Relaxed surfaces of AgIn3As2Te2 (P-4m2)

Miller indices refer to the conventional cell with roughly a = 4.5 Å, c = 12.9 Å. A slab's termination, or an adsorbate's site, needn't be the most stable one. Unless it was free, the lattice is the bulk crystal's, which may come from another functional.

A (100) slab (2 Ag, 4 As, 6 In and 4 Te atoms), relaxed in r2SCAN+rVV10 with the first 8 atoms held:
16
Lattice="4.3888 0 0 0 12.7418 0 0 0 20.9832" pbc="T T F"
Te 0 1.665 9.394
In 2.194 3.401 9.394
As 0 7.858 9.394
In 2.194 9.341 9.394
Ag 0 0 11.589
As 2.194 4.884 11.589
In 0 6.371 11.589
Te 2.194 11.077 11.589
As 2.194 4.615 7.033
Te 2.194 10.768 7.065
In 0 5.881 7.695
Ag 0 12.098 7.916
In 2.194 2.822 13.125
In 2.194 8.868 13.274
As 0 7.599 13.952
Te 0 1.449 14.099

A (100) slab (2 Ag, 4 As, 6 In and 4 Te atoms), relaxed in r2SCAN+rVV10 with the first 8 atoms held:
16
Lattice="4.3888 0 0 0 12.7418 0 0 0 20.9832" pbc="T T F"
Te 0 1.449 5.634
As 0 7.599 5.782
In 2.194 8.868 6.459
In 2.194 2.822 6.608
Ag 0 0 8.144
As 2.194 4.884 8.144
In 0 6.371 8.144
Te 2.194 11.077 8.144
Te 0 1.691 10.34
As 0 7.912 10.273
In 2.194 3.466 10.468
In 2.194 9.423 10.485
Ag 0 12.173 11.881
In 0 5.998 12.039
As 2.194 4.748 12.772
Te 2.194 10.854 12.785

A (100) slab with O added as an adsorbate (4 Ag, 8 As, 12 In, 1 O and 8 Te atoms), relaxed in r2SCAN+rVV10 with the first 16 atoms held:
33
Lattice="8.7776 0 0 0 12.7418 0 0 0 20.9832" pbc="T T F"
Te 0 1.449 5.634
Te 4.389 1.449 5.634
As 0 7.599 5.782
As 4.389 7.599 5.782
In 2.194 8.868 6.459
In 6.583 8.868 6.459
In 2.194 2.822 6.608
In 6.583 2.822 6.608
Ag 0 0 8.144
Ag 4.389 0 8.144
As 2.194 4.884 8.144
As 6.583 4.884 8.144
In 0 6.371 8.144
In 4.389 6.371 8.144
Te 2.194 11.077 8.144
Te 6.583 11.077 8.144
As 4.428 8.025 10.171
Te 4.288 1.693 10.32
Te 8.764 1.717 10.344
As 8.774 7.828 10.343
In 6.504 3.406 10.419
In 2.144 3.578 10.538
In 2.158 9.412 10.528
In 6.666 9.462 10.47
Ag 4.375 12.183 11.869
Ag 8.744 12.196 11.888
In 8.614 5.834 12.051
In 4.765 6.33 12.051
As 6.452 4.585 12.794
Te 2.168 10.89 12.794
Te 6.553 10.851 12.793
As 2.03 4.754 12.983
O 2.953 6.261 12.987

A (100) slab (4 Ag, 8 As, 12 In and 8 Te atoms), relaxed in r2SCAN+rVV10 with the first 16 atoms held:
32
Lattice="8.7776 0 0 0 12.7418 0 0 0 20.9832" pbc="T T F"
Te 0 1.449 5.634
Te 4.389 1.449 5.634
As 0 7.599 5.782
As 4.389 7.599 5.782
In 2.194 8.868 6.459
In 6.583 8.868 6.459
In 2.194 2.822 6.608
In 6.583 2.822 6.608
Ag 0 0 8.144
Ag 4.389 0 8.144
As 2.194 4.884 8.144
As 6.583 4.884 8.144
In 0 6.371 8.144
In 4.389 6.371 8.144
Te 2.194 11.077 8.144
Te 6.583 11.077 8.144
Te 4.387 1.696 10.337
Te 8.775 1.689 10.342
As 4.389 7.918 10.272
As 8.776 7.91 10.276
In 2.189 3.468 10.468
In 6.582 3.471 10.468
In 2.19 9.421 10.482
In 6.584 9.427 10.485
Ag 0.017 12.17 11.886
Ag 4.402 12.177 11.876
In 0.003 5.995 12.042
In 4.394 6.003 12.036
As 6.584 4.747 12.775
As 2.204 4.75 12.772
Te 2.213 10.852 12.785
Te 6.595 10.858 12.787

A (100) slab with S added as an adsorbate (4 Ag, 8 As, 12 In, 1 S and 8 Te atoms), relaxed in r2SCAN+rVV10 with the first 16 atoms held:
33
Lattice="8.7776 0 0 0 12.7418 0 0 0 20.9832" pbc="T T F"
As 2.194 4.615 5.783
As 6.583 4.615 5.783
Te 2.194 10.768 5.815
Te 6.583 10.768 5.815
In 0 5.881 6.445
In 4.389 5.881 6.445
Ag 0 12.098 6.666
Ag 4.389 12.098 6.666
Te 0 1.665 8.144
Te 4.389 1.665 8.144
In 2.194 3.401 8.144
In 6.583 3.401 8.144
As 0 7.858 8.144
As 4.389 7.858 8.144
In 2.194 9.341 8.144
In 6.583 9.341 8.144
As 2.221 4.882 10.257
As 6.594 4.879 10.331
In 0.058 6.351 10.265
Ag 8.701 0.063 10.441
In 4.402 6.388 10.361
Te 6.504 11.021 10.504
Te 2.221 11.084 10.46
Ag 4.281 0.393 10.655
In 6.359 3.003 12.099
In 6.625 8.719 12.102
In 2.548 8.879 12.097
In 1.69 3.681 12.487
As 0.292 7.514 12.644
Te 8.594 1.587 12.834
As 4.514 7.396 12.84
Te 3.994 1.959 13.028
S 0.568 5.59 13.805

A (100) slab with S added as an adsorbate (4 Ag, 8 As, 12 In, 1 S and 8 Te atoms), relaxed in r2SCAN+rVV10 with the first 16 atoms held:
33
Lattice="8.7776 0 0 0 12.7418 0 0 0 20.9832" pbc="T T F"
Te 0 1.449 5.634
Te 4.389 1.449 5.634
As 0 7.599 5.782
As 4.389 7.599 5.782
In 2.194 8.868 6.459
In 6.583 8.868 6.459
In 2.194 2.822 6.608
In 6.583 2.822 6.608
Ag 0 0 8.144
Ag 4.389 0 8.144
As 2.194 4.884 8.144
As 6.583 4.884 8.144
In 0 6.371 8.144
In 4.389 6.371 8.144
Te 2.194 11.077 8.144
Te 6.583 11.077 8.144
As 8.751 7.978 10.192
Te 0.082 1.682 10.336
Te 4.399 1.752 10.342
As 4.38 7.826 10.335
In 6.675 3.437 10.441
In 2.199 3.581 10.5
In 2.206 9.409 10.532
In 6.519 9.431 10.469
Ag 4.421 12.217 11.849
Ag 0.01 12.161 11.887
In 4.645 5.834 12.019
In 8.594 6.353 12.185
As 6.815 4.629 12.807
Te 6.586 10.848 12.778
Te 2.235 10.9 12.79
As 2.585 4.533 12.979
S 1.835 6.616 13.506

A (100) slab with S added as an adsorbate (4 Ag, 8 As, 12 In, 1 S and 8 Te atoms), relaxed in r2SCAN+rVV10 with the first 16 atoms held:
33
Lattice="8.7776 0 0 0 12.7418 0 0 0 20.9832" pbc="T T F"
Te 0 1.449 5.634
Te 4.389 1.449 5.634
As 0 7.599 5.782
As 4.389 7.599 5.782
In 2.194 8.868 6.459
In 6.583 8.868 6.459
In 2.194 2.822 6.608
In 6.583 2.822 6.608
Ag 0 0 8.144
Ag 4.389 0 8.144
As 2.194 4.884 8.144
As 6.583 4.884 8.144
In 0 6.371 8.144
In 4.389 6.371 8.144
Te 2.194 11.077 8.144
Te 6.583 11.077 8.144
As 0.013 7.857 10.251
As 4.375 7.857 10.251
In 6.583 9.274 10.286
Te 0.036 1.705 10.38
Te 4.353 1.705 10.38
In 2.194 9.363 10.436
In 6.583 3.483 10.498
In 2.194 3.655 10.663
Ag 0.185 12.136 11.85
Ag 4.204 12.136 11.85
In 4.603 6.297 12.363
In 8.563 6.297 12.363
As 6.583 4.617 12.834
Te 6.583 10.519 12.754
Te 2.194 10.635 12.848
As 2.194 5.108 12.889
S 6.583 8.098 13.387
